Relaxed structures from a DFT study of the Lomer edge dislocation in BAs (F-43m)

They can include metastable forms and reference structures, such as a clean host or a free molecule. Learned potentials proposed many of the starting structures, and made any amorphous part.

A clean dipole's atoms and cell (140 As and 140 B atoms), relaxed in r2SCAN:
280
Lattice="16.8857 -16.9957 -1.6924 16.8852 16.9957 1.691 0 0 6.7669" pbc="T T T"
B 16.951 -15.165 -0.001
As 18.752 -13.964 -0.001
As 15.395 -13.904 -0.001
B 14.01 -10.262 0
B 17.315 -10.314 -0.001
B 20.709 -10.338 -0.001
B 10.693 -10.174 0
As 9.004 -9.053 0
As 12.379 -9.059 0
As 15.68 -9.079 -0.001
As 19.023 -9.108 -0.001
As 22.458 -9.132 -0.001
B 7.333 -5.702 0
B 10.675 -5.702 0
B 13.93 -5.561 0
B 17.223 -5.47 -0.001
B 20.633 -5.43 -0.001
B 24.129 -5.328 -0.001
B 27.65 -5.328 -0.001
As 9.004 -4.612 0
As 5.774 -4.431 0
As 12.235 -4.431 0
As 15.483 -4.276 -0.001
As 18.845 -4.237 -0.001
As 22.296 -4.171 -0.001
As 29.484 -4.171 -0.001
As 25.89 -4.037 -0.001
B 8.113 -1.123 0
B 9.895 -1.123 0
B 4.782 -0.713 0
B 13.225 -0.713 0
B 1.379 -0.631 0
B 16.629 -0.631 -0.001
B 20.025 -0.578 -0.001
B 31.754 -0.578 -0.001
B 23.474 -0.472 -0.001
B 28.306 -0.472 -0.001
As 16.711 -16.359 1.691
B 18.881 -12.755 1.691
B 15.523 -12.708 1.691
As 20.665 -11.573 1.691
As 17.259 -11.517 1.691
As 13.969 -11.418 1.691
B 9.004 -7.934 1.691
B 12.373 -7.932 1.691
B 15.668 -7.902 1.691
B 19.012 -7.885 1.691
B 22.449 -7.871 1.691
B 25.89 -7.864 1.691
As 7.315 -6.814 1.692
As 10.693 -6.814 1.691
As 13.994 -6.719 1.691
As 17.302 -6.673 1.691
As 20.698 -6.662 1.691
As 24.162 -6.599 1.691
B 9.004 -3.544 1.692
B 5.87 -3.285 1.692
B 12.139 -3.285 1.691
B 15.332 -3.081 1.691
B 18.697 -3.032 1.691
B 22.18 -2.949 1.691
B 29.6 -2.949 1.691
B 25.891 -2.775 1.691
As 7.563 -2.207 1.691
As 10.445 -2.207 1.692
As 4.45 -1.902 1.692
As 13.557 -1.902 1.691
As 16.886 -1.823 1.691
As 20.286 -1.771 1.691
As 31.493 -1.771 1.691
As 23.817 -1.645 1.691
As 27.963 -1.645 1.691
B 6.975 1.607 1.692
B 11.033 1.607 1.691
B 3.462 1.773 1.692
B 14.546 1.773 1.691
B 17.943 1.83 1.691
B 21.268 1.919 1.691
B 30.511 1.92 1.69
B 24.382 2.245 1.691
B 27.397 2.245 1.691
As 9.004 2.723 1.691
As 5.346 2.925 1.692
As 12.662 2.925 1.692
As 16.141 3.032 1.691
As 19.499 3.091 1.691
As 22.692 3.312 1.691
As 29.088 3.312 1.691
As 25.89 3.528 1.691
B 7.281 6.586 1.692
B 10.727 6.586 1.691
B 14.185 6.658 1.691
B 17.579 6.682 1.691
B 20.884 6.733 1.691
B 24.201 6.822 1.691
As 9.004 7.854 1.691
As 12.436 7.863 1.691
As 15.871 7.887 1.691
As 19.214 7.916 1.691
As 22.515 7.936 1.691
B 20.963 11.435 1.691
B 17.67 11.525 1.691
B 14.261 11.566 1.692
As 19.41 12.72 1.691
As 16.049 12.759 1.691
B 16.951 -15.165 3.383
As 18.752 -13.964 3.383
As 15.395 -13.904 3.383
B 14.01 -10.262 3.383
B 17.315 -10.314 3.383
B 20.709 -10.338 3.383
B 10.693 -10.174 3.383
As 9.004 -9.053 3.383
As 12.379 -9.059 3.383
As 15.68 -9.079 3.383
As 19.023 -9.108 3.383
As 22.458 -9.132 3.382
B 7.333 -5.702 3.383
B 10.675 -5.702 3.383
B 13.93 -5.561 3.383
B 17.223 -5.47 3.383
B 20.633 -5.43 3.382
B 24.129 -5.328 3.382
B 27.65 -5.328 3.382
As 9.004 -4.612 3.383
As 5.774 -4.431 3.383
As 12.235 -4.431 3.383
As 15.483 -4.276 3.383
As 18.845 -4.237 3.383
As 22.296 -4.171 3.382
As 29.484 -4.171 3.383
As 25.89 -4.037 3.382
B 8.113 -1.123 3.383
B 9.895 -1.123 3.383
B 4.782 -0.713 3.383
B 13.225 -0.713 3.383
B 1.379 -0.631 3.384
B 16.629 -0.631 3.383
B 20.025 -0.578 3.383
B 31.754 -0.578 3.382
B 23.474 -0.472 3.383
B 28.306 -0.472 3.382
As 6.749 0.399 3.383
As 11.258 0.399 3.383
As 3.235 0.576 3.384
As 14.772 0.576 3.383
As 18.182 0.637 3.383
As 21.551 0.726 3.383
As 30.229 0.726 3.382
As 24.655 1.139 3.382
As 27.124 1.139 3.382
B 9.004 4.009 3.383
B 5.44 4.157 3.383
B 12.568 4.157 3.383
B 16.013 4.241 3.383
B 19.371 4.288 3.383
B 22.624 4.458 3.383
B 29.155 4.458 3.382
B 25.89 4.618 3.382
As 7.265 5.312 3.383
As 10.743 5.312 3.383
As 14.229 5.422 3.383
As 17.635 5.478 3.383
As 20.925 5.577 3.383
As 24.208 5.705 3.383
As 27.571 5.705 3.382
B 12.445 9.125 3.383
B 15.882 9.11 3.383
B 19.226 9.094 3.383
B 22.521 9.063 3.383
As 14.196 10.333 3.383
As 17.591 10.322 3.383
As 20.9 10.277 3.383
As 10.731 10.397 3.383
B 19.561 13.915 3.383
B 16.197 13.964 3.383
As 18.007 15.173 3.383
As 16.711 -16.359 5.075
B 18.881 -12.755 5.074
B 15.523 -12.708 5.075
As 20.665 -11.573 5.074
As 17.259 -11.517 5.074
As 13.969 -11.418 5.075
B 9.004 -7.934 5.075
B 12.373 -7.932 5.075
B 15.668 -7.902 5.075
B 19.012 -7.885 5.074
B 22.449 -7.871 5.074
B 25.89 -7.864 5.074
As 7.315 -6.814 5.075
As 10.693 -6.814 5.075
As 13.994 -6.719 5.075
As 17.302 -6.673 5.074
As 20.698 -6.662 5.074
As 24.162 -6.599 5.074
B 9.004 -3.544 5.075
B 5.87 -3.285 5.075
B 12.139 -3.285 5.075
B 15.332 -3.081 5.074
B 18.697 -3.032 5.074
B 22.18 -2.949 5.074
B 29.6 -2.949 5.074
B 25.89 -2.775 5.074
As 7.563 -2.206 5.075
As 10.445 -2.207 5.075
As 4.45 -1.902 5.075
As 13.557 -1.902 5.075
As 16.886 -1.823 5.074
As 20.286 -1.771 5.074
As 31.493 -1.771 5.074
As 23.817 -1.645 5.074
As 27.963 -1.645 5.074
B 6.975 1.607 5.075
B 11.033 1.607 5.075
B 3.462 1.773 5.075
B 14.546 1.773 5.075
B 17.943 1.83 5.075
B 21.268 1.919 5.075
B 30.511 1.92 5.074
B 24.382 2.245 5.074
B 27.397 2.245 5.074
As 9.004 2.723 5.075
As 5.346 2.925 5.075
As 12.662 2.925 5.075
As 16.141 3.032 5.075
As 19.499 3.091 5.075
As 22.692 3.312 5.074
As 29.088 3.312 5.074
As 25.89 3.528 5.074
B 7.281 6.587 5.075
B 10.727 6.586 5.075
B 14.185 6.658 5.075
B 17.579 6.682 5.075
B 20.884 6.733 5.074
B 24.201 6.822 5.074
As 9.004 7.854 5.075
As 12.436 7.863 5.075
As 15.871 7.887 5.075
As 19.214 7.916 5.074
As 22.515 7.936 5.074
B 20.963 11.435 5.074
B 17.67 11.525 5.075
B 14.261 11.566 5.075
As 19.41 12.72 5.075
As 16.049 12.759 5.075
As 6.749 0.399 6.767
As 11.258 0.399 6.766
As 3.235 0.576 6.767
As 14.772 0.576 6.766
As 18.182 0.637 6.766
As 21.551 0.726 6.766
As 30.229 0.726 6.766
As 24.655 1.139 6.766
As 27.124 1.139 6.766
B 9.004 4.009 6.767
B 5.44 4.157 6.767
B 12.568 4.157 6.767
B 16.013 4.241 6.766
B 19.371 4.288 6.766
B 22.624 4.458 6.766
B 29.155 4.458 6.766
B 25.89 4.618 6.766
As 7.265 5.312 6.767
As 10.743 5.312 6.767
As 14.229 5.422 6.767
As 17.635 5.478 6.766
As 20.925 5.577 6.766
As 24.208 5.705 6.766
As 27.571 5.705 6.766
B 12.445 9.125 6.767
B 15.882 9.11 6.766
B 19.226 9.094 6.766
B 22.521 9.063 6.766
As 14.196 10.333 6.767
As 17.591 10.322 6.766
As 20.9 10.277 6.766
As 10.731 10.397 6.767
B 19.561 13.915 6.766
B 16.197 13.964 6.767
As 18.007 15.173 6.766

A clean dipole's atoms and cell (140 As and 140 B atoms), relaxed in r2SCAN:
280
Lattice="17.7523 -16.856 -1.5331 16.4127 16.856 1.6819 0 0 6.7669" pbc="T T T"
B 8.035 -6.682 0.038
As 6.376 -5.479 0.026
As 9.722 -5.546 0.046
B 4.917 -1.846 0.029
As 6.653 -0.664 0.034
As 3.318 -0.61 0.022
As 18.873 -0.507 0.047
B 14.744 -11.442 0.125
B 18.142 -11.431 0.148
As 13.067 -10.265 0.087
As 16.456 -10.264 0.125
B 11.362 -6.781 0.06
B 14.747 -6.781 0.082
B 18.173 -6.722 0.114
As 13.023 -5.642 0.061
As 16.44 -5.616 0.086
As 19.829 -5.455 0.117
B 14.502 -2.319 0.065
B 8.181 -1.984 0.086
B 11.339 -2.044 0.079
B 17.654 -2.044 0.067
B 20.921 -1.767 0.074
As 13.012 -0.972 0.059
As 15.917 -0.967 0.058
B 17.854 -16.25 0.172
As 16.24 -15.031 0.16
B 21.56 -11.414 0.169
As 19.885 -10.219 0.152
As 23.308 -10.192 0.18
B 21.642 -6.509 0.165
B 25.097 -6.444 0.206
As 23.386 -5.199 0.202
B 32.354 -1.801 0.177
B 28.938 -1.735 0.209
As 30.741 -0.564 0.174
As 27.381 -0.42 0.231
As 26.822 -5.19 0.263
As 9.787 -0.778 0.471
B 25.299 -1.038 0.624
B 24.626 0.544 1.228
B 21.364 0.92 1.608
As 23.055 1.927 1.64
B 9.698 -9.052 1.74
B 9.721 -4.396 1.742
B 6.393 -4.333 1.727
As 11.392 -3.254 1.747
As 8.074 -3.195 1.735
As 4.813 -3.051 1.722
As 21.386 -2.984 1.739
B 13.544 0.105 1.745
B 15.302 0.096 1.739
B 6.849 0.544 1.722
B 3.468 0.592 1.712
B 18.293 0.756 1.667
As 8.662 1.714 1.723
As 1.853 1.819 1.703
As 5.242 1.801 1.715
As 12.484 1.85 1.737
As 16.401 1.776 1.708
As 26.08 1.944 1.695
As 19.713 2.127 1.656
B 7.238 5.416 1.72
B 10.688 5.384 1.733
B 14.24 5.368 1.732
B 17.683 5.49 1.712
B 21.138 5.538 1.676
B 24.453 5.525 1.703
As 8.985 6.644 1.733
As 12.464 6.575 1.737
As 15.937 6.624 1.721
As 19.389 6.669 1.696
As 22.783 6.721 1.707
As 26.128 6.657 1.727
B 14.275 10.237 1.726
B 17.709 10.224 1.71
B 21.088 10.213 1.705
As 16.036 11.426 1.715
As 19.434 11.422 1.709
As 12.598 11.473 1.737
B 17.984 15.036 1.705
As 16.368 16.26 1.7
B 16.337 -13.833 1.846
As 14.702 -12.618 1.826
As 18.075 -12.629 1.844
B 13.069 -9.099 1.772
B 16.474 -9.085 1.809
B 19.919 -9.012 1.841
As 11.381 -7.923 1.755
As 14.762 -7.938 1.78
As 18.188 -7.898 1.811
B 13 -4.53 1.761
B 16.379 -4.477 1.781
B 19.74 -4.272 1.806
As 14.644 -3.403 1.758
As 17.944 -3.171 1.768
As 29.348 1.892 1.842
B 27.779 5.44 1.75
B 10.793 10.35 1.76
B 19.721 -13.834 1.859
As 21.484 -12.625 1.864
B 23.344 -8.95 1.872
As 21.641 -7.745 1.856
As 25.068 -7.693 1.897
B 23.372 -3.921 1.883
As 28.772 -2.919 1.91
B 30.919 0.632 1.855
B 27.663 0.745 1.878
B 26.861 -3.929 1.986
As 25.122 -2.487 2.137
As 9.794 -0.776 3.014
B 22.912 3.19 3.294
B 11.36 -6.782 3.448
B 8.034 -6.683 3.427
As 6.376 -5.479 3.429
As 9.721 -5.547 3.438
B 14.523 -2.317 3.447
B 8.184 -1.984 3.382
B 11.346 -2.044 3.413
B 4.918 -1.846 3.412
As 13.024 -0.971 3.437
As 15.93 -0.943 3.443
As 6.655 -0.664 3.414
As 3.319 -0.61 3.406
As 18.648 -0.264 3.417
As 21.138 -0.111 3.362
B 8.86 2.891 3.441
B 5.382 3.001 3.409
B 12.455 2.982 3.429
B 16.162 2.958 3.419
B 26.069 3.115 3.407
B 19.533 3.234 3.379
As 10.658 4.143 3.424
As 14.286 4.124 3.423
As 7.179 4.175 3.413
As 17.743 4.302 3.398
As 27.769 4.266 3.445
As 21.197 4.378 3.355
As 24.491 4.389 3.395
B 12.48 7.826 3.429
B 15.938 7.831 3.41
B 9.013 7.893 3.428
B 19.381 7.851 3.393
B 22.764 7.876 3.401
As 14.231 9.024 3.419
As 17.674 9.024 3.402
As 21.072 9.044 3.402
As 24.449 9.018 3.414
As 10.76 9.098 3.444
B 16.115 12.631 3.405
B 19.5 12.616 3.402
B 12.673 12.679 3.428
As 17.867 13.834 3.399
As 14.47 13.854 3.407
As 16.24 -15.031 3.544
B 14.746 -11.44 3.508
B 18.141 -11.43 3.53
As 13.07 -10.261 3.466
As 16.457 -10.262 3.507
As 19.883 -10.218 3.536
B 14.742 -6.787 3.475
B 18.169 -6.727 3.497
B 21.636 -6.507 3.548
As 13.021 -5.645 3.461
As 16.432 -5.627 3.471
As 19.824 -5.462 3.498
B 17.736 -2.019 3.451
B 21.355 -2.027 3.478
B 29.411 3.067 3.518
B 17.855 -16.25 3.556
B 21.558 -11.411 3.552
As 23.307 -10.19 3.563
B 25.083 -6.428 3.594
As 23.353 -5.166 3.589
B 32.352 -1.8 3.561
B 28.93 -1.732 3.59
As 30.737 -0.563 3.557
As 27.371 -0.416 3.607
As 26.822 -5.192 3.651
B 25.274 -1.026 3.951
B 24.582 0.549 4.582
As 23.023 1.948 4.892
B 9.702 -9.05 5.124
As 11.383 -7.925 5.139
B 12.969 -4.489 5.14
B 16.374 -4.476 5.15
B 9.723 -4.38 5.125
B 6.435 -4.28 5.111
As 14.639 -3.398 5.143
As 11.346 -3.186 5.131
As 8.141 -3.108 5.118
As 4.82 -3.044 5.105
B 13.533 0.103 5.132
B 15.292 0.098 5.138
B 6.892 0.539 5.106
B 3.478 0.593 5.096
B 21.332 0.96 5.061
As 8.783 1.625 5.108
As 1.858 1.817 5.086
As 5.268 1.788 5.099
As 12.457 1.841 5.121
As 16.397 1.773 5.137
As 26.06 1.918 5.109
As 19.693 2.143 5.107
B 7.238 5.421 5.104
B 10.691 5.383 5.115
B 14.241 5.369 5.111
B 27.784 5.446 5.129
B 17.686 5.486 5.088
B 21.141 5.533 5.061
B 24.453 5.525 5.095
As 8.988 6.642 5.115
As 12.465 6.577 5.117
As 15.939 6.623 5.099
As 19.391 6.666 5.082
As 22.784 6.72 5.089
As 26.129 6.657 5.117
B 14.274 10.237 5.111
B 17.709 10.224 5.094
B 21.088 10.213 5.101
B 10.791 10.348 5.145
As 16.036 11.426 5.098
As 19.434 11.422 5.095
As 12.597 11.472 5.121
B 17.983 15.036 5.089
As 16.367 16.26 5.083
B 16.337 -13.832 5.229
B 19.721 -13.834 5.241
As 14.702 -12.618 5.208
As 18.074 -12.629 5.227
As 21.484 -12.625 5.244
B 13.069 -9.103 5.159
B 16.478 -9.088 5.195
B 19.92 -9.012 5.225
As 14.766 -7.946 5.167
As 18.189 -7.897 5.196
As 21.642 -7.745 5.239
B 19.731 -4.279 5.173
As 17.94 -3.172 5.151
As 21.368 -2.992 5.235
B 30.916 0.631 5.239
B 18.291 0.759 5.161
As 29.342 1.889 5.226
B 23.345 -8.951 5.256
As 25.069 -7.696 5.276
B 23.35 -3.908 5.315
As 28.772 -2.916 5.292
B 27.654 0.738 5.264
B 26.86 -3.917 5.364
As 25.113 -2.453 5.533
As 21.955 -0.107 6.694
B 22.915 3.103 6.685
As 21.214 4.367 6.744
B 8.858 2.893 6.776
B 5.382 3.001 6.786
B 12.453 2.985 6.808
B 16.133 2.986 6.802
B 26.088 3.135 6.781
B 19.519 3.28 6.769
As 10.656 4.143 6.807
As 14.276 4.136 6.804
As 7.178 4.176 6.793
As 17.727 4.32 6.786
As 27.776 4.279 6.819
As 24.477 4.361 6.779
B 12.482 7.823 6.814
B 15.939 7.828 6.793
B 19.374 7.849 6.776
B 9.014 7.891 6.808
B 22.761 7.873 6.784
As 14.232 9.021 6.802
As 17.671 9.024 6.785
As 21.065 9.036 6.785
As 24.449 9.014 6.797
As 10.762 9.095 6.827
B 16.117 12.631 6.788
B 19.506 12.618 6.785
B 12.673 12.68 6.81
As 17.87 13.834 6.783
As 14.471 13.855 6.79
B 29.411 3.07 6.899

A clean dipole's atoms and cell (140 As and 140 B atoms, net moment 1 μB), relaxed in r2SCAN:
280
Lattice="17.3551 -17.0285 -1.6737 16.4056 17.0285 1.6751 0 0 6.7669" pbc="T T T"
B 24.677 -1.669 -0.066
B 17.137 -16.431 0.028
As 15.509 -15.214 0.026
As 18.914 -15.213 0.026
B 14.139 -11.597 0.024
B 17.492 -11.571 0.022
B 20.88 -11.543 0.02
As 12.541 -10.352 0.023
As 15.839 -10.376 0.022
As 19.212 -10.324 0.019
As 22.606 -10.282 0.017
B 10.891 -6.879 0.024
B 7.527 -6.825 0.023
B 14.173 -6.815 0.023
B 17.516 -6.711 0.019
B 20.93 -6.562 0.016
B 24.411 -6.593 0.015
As 9.21 -5.767 0.026
As 12.48 -5.66 0.024
As 15.781 -5.567 0.018
As 5.96 -5.533 0.025
As 19.145 -5.414 0.017
As 26.203 -5.439 0.03
As 22.658 -5.302 0.019
B 10.172 -2.355 0.031
B 8.28 -2.233 0.039
B 13.719 -2.173 0.015
B 4.742 -1.854 0.018
B 16.934 -1.87 0.013
B 28.177 -1.778 0.008
B 31.627 -1.82 0.012
B 20.329 -1.679 0.001
As 11.934 -1.181 0.028
As 6.652 -0.735 0.016
As 15.097 -0.713 0.015
As 3.098 -0.615 0.012
As 29.985 -0.6 0.009
As 18.434 -0.547 0.008
As 26.515 -0.545 -0.005
As 10.237 1.061 0.953
B 15.663 -14.012 1.717
B 19.043 -14.001 1.716
As 14.053 -12.793 1.715
As 17.407 -12.784 1.715
As 20.807 -12.776 1.711
B 12.559 -9.194 1.714
B 15.872 -9.175 1.713
B 19.247 -9.094 1.709
B 22.636 -9.041 1.703
As 10.923 -7.996 1.715
As 14.205 -7.989 1.713
As 17.541 -7.925 1.709
As 24.397 -7.855 1.701
As 20.939 -7.81 1.705
B 9.167 -4.697 1.717
B 12.392 -4.519 1.718
B 6.014 -4.371 1.719
B 15.68 -4.394 1.718
B 19.049 -4.187 1.707
B 26.199 -4.153 1.703
B 22.641 -4.011 1.704
As 10.669 -3.437 1.735
As 7.736 -3.311 1.732
As 13.939 -3.272 1.725
As 17.199 -3.059 1.71
As 4.507 -3.049 1.713
As 28.037 -2.996 1.703
As 20.657 -2.866 1.704
As 24.485 -2.811 1.703
B 11.724 -0.01 1.697
B 6.605 0.492 1.713
B 14.842 0.478 1.713
B 3.192 0.591 1.702
B 18.148 0.644 1.703
B 26.657 0.649 1.701
B 30.121 0.603 1.702
B 21.416 0.888 1.702
As 12.983 1.594 1.71
As 4.973 1.77 1.699
As 16.312 1.825 1.703
As 8.2 1.856 1.691
As 28.507 1.857 1.7
As 19.582 2.033 1.702
As 25.268 2.183 1.7
As 22.743 2.35 1.7
B 10.512 5.319 1.675
B 14.037 5.403 1.693
B 6.932 5.51 1.686
B 17.408 5.556 1.698
B 27.249 5.555 1.699
B 20.691 5.675 1.698
B 23.984 5.764 1.699
As 8.755 6.621 1.683
As 12.243 6.57 1.684
As 15.668 6.702 1.696
As 19.004 6.829 1.698
As 25.663 6.828 1.699
As 22.296 6.877 1.698
B 10.544 10.325 1.698
B 13.969 10.328 1.689
B 17.356 10.383 1.693
B 20.669 10.364 1.698
As 12.292 11.553 1.689
As 15.696 11.573 1.689
As 19.065 11.603 1.694
B 17.698 15.209 1.688
As 16.061 16.424 1.686
B 17.137 -16.431 3.411
As 15.509 -15.213 3.409
As 18.913 -15.213 3.409
B 14.139 -11.597 3.407
B 17.492 -11.571 3.406
B 20.881 -11.543 3.402
As 12.541 -10.351 3.407
As 15.838 -10.376 3.406
As 19.212 -10.324 3.402
As 22.605 -10.279 3.389
B 10.892 -6.881 3.406
B 7.525 -6.826 3.406
B 14.177 -6.819 3.405
B 17.522 -6.717 3.4
B 20.932 -6.563 3.395
B 24.412 -6.594 3.388
As 9.212 -5.771 3.409
As 12.484 -5.666 3.407
As 15.792 -5.578 3.402
As 5.959 -5.534 3.41
As 19.147 -5.415 3.397
As 26.203 -5.439 3.376
As 22.659 -5.303 3.387
B 10.133 -2.321 3.411
B 8.28 -2.196 3.417
B 13.622 -2.106 3.399
B 4.747 -1.852 3.406
B 16.918 -1.869 3.404
B 28.178 -1.778 3.397
B 31.627 -1.82 3.396
B 20.324 -1.679 3.407
As 11.769 -1.08 3.411
As 6.659 -0.727 3.411
As 15.068 -0.71 3.406
As 3.101 -0.614 3.397
As 29.985 -0.6 3.395
As 18.423 -0.547 3.4
As 26.515 -0.545 3.408
B 12.579 2.801 3.392
B 5.105 3.006 3.387
B 8.578 3.022 3.365
B 16.008 3.024 3.391
B 28.717 3.059 3.391
B 19.275 3.217 3.38
B 25.509 3.323 3.393
B 22.475 3.456 3.389
As 10.536 4.027 3.361
As 14.149 4.167 3.387
As 6.875 4.274 3.374
As 17.527 4.36 3.384
As 27.212 4.394 3.392
As 20.767 4.536 3.388
As 24.02 4.669 3.391
B 12.236 7.823 3.376
B 8.766 7.885 3.372
B 15.649 7.92 3.386
B 25.643 7.947 3.39
B 18.985 8 3.389
B 22.27 7.994 3.39
As 10.527 9.07 3.376
As 13.937 9.095 3.38
As 23.949 9.089 3.39
As 17.315 9.181 3.386
As 20.639 9.203 3.39
B 12.353 12.785 3.378
B 15.781 12.786 3.381
B 19.159 12.8 3.386
As 14.135 13.999 3.378
As 17.539 14.009 3.381
B 24.677 -1.668 3.47
As 21.66 -0.166 3.459
B 23.461 -0.79 4.238
B 15.662 -14.012 5.1
B 19.038 -14 5.1
As 14.052 -12.793 5.1
As 17.403 -12.784 5.099
As 20.797 -12.775 5.097
B 12.559 -9.194 5.099
B 15.873 -9.174 5.097
B 19.249 -9.094 5.094
B 22.644 -9.047 5.087
As 10.923 -7.995 5.1
As 14.205 -7.988 5.098
As 17.544 -7.923 5.095
As 24.398 -7.851 5.086
As 20.944 -7.81 5.089
B 9.172 -4.7 5.098
B 12.394 -4.521 5.095
B 6.022 -4.367 5.101
B 15.682 -4.394 5.084
B 26.296 -4.269 5.086
B 19.051 -4.199 5.09
B 22.683 -4.069 5.087
As 10.673 -3.438 5.097
As 7.747 -3.306 5.103
As 13.941 -3.272 5.077
As 4.509 -3.05 5.095
As 17.204 -3.064 5.09
As 24.624 -3.013 5.086
As 28.061 -3.014 5.086
As 20.663 -2.891 5.087
B 11.659 0.026 5.122
B 6.618 0.542 5.087
B 14.779 0.492 5.093
B 3.192 0.594 5.086
B 30.123 0.606 5.085
B 18.11 0.654 5.087
B 26.676 0.674 5.084
B 21.236 0.999 5.085
As 12.867 1.614 5.098
As 4.971 1.774 5.083
As 16.268 1.824 5.086
As 8.279 1.897 5.071
As 28.512 1.866 5.084
As 19.498 2.091 5.085
As 25.256 2.182 5.083
As 22.699 2.361 5.083
B 10.507 5.326 5.055
B 14.038 5.404 5.076
B 6.932 5.515 5.057
B 17.418 5.547 5.082
B 27.251 5.556 5.083
B 20.693 5.671 5.082
B 23.985 5.763 5.082
As 8.753 6.626 5.058
As 12.242 6.57 5.066
As 15.674 6.698 5.077
As 19.007 6.827 5.081
As 25.664 6.828 5.082
As 22.297 6.875 5.082
B 10.544 10.324 5.055
B 13.968 10.329 5.07
B 17.356 10.383 5.077
B 20.668 10.363 5.082
As 12.291 11.553 5.067
As 15.695 11.573 5.073
As 19.064 11.602 5.078
B 17.699 15.209 5.072
As 16.062 16.424 5.069
As 9.677 0.056 5.592
B 23.462 -0.788 5.933
As 21.664 -0.164 6.712
As 10.516 4.062 6.747
B 12.58 2.829 6.78
B 5.093 3.013 6.77
B 16.012 3.024 6.778
B 8.473 3.092 6.759
B 28.716 3.059 6.776
B 19.276 3.217 6.788
B 25.509 3.323 6.773
B 22.476 3.455 6.777
As 14.159 4.175 6.77
As 6.831 4.316 6.751
As 17.53 4.36 6.782
As 27.212 4.394 6.773
As 20.769 4.536 6.777
As 24.02 4.668 6.775
B 12.227 7.829 6.759
B 8.767 7.884 6.756
B 15.645 7.918 6.768
B 25.643 7.948 6.773
B 18.984 8 6.772
B 22.27 7.995 6.773
As 10.515 9.086 6.76
As 13.932 9.096 6.762
As 23.95 9.089 6.774
As 17.313 9.18 6.769
As 20.638 9.202 6.774
B 12.371 12.78 6.761
B 15.787 12.785 6.764
B 19.162 12.8 6.769
As 14.143 13.997 6.762
As 17.542 14.009 6.765
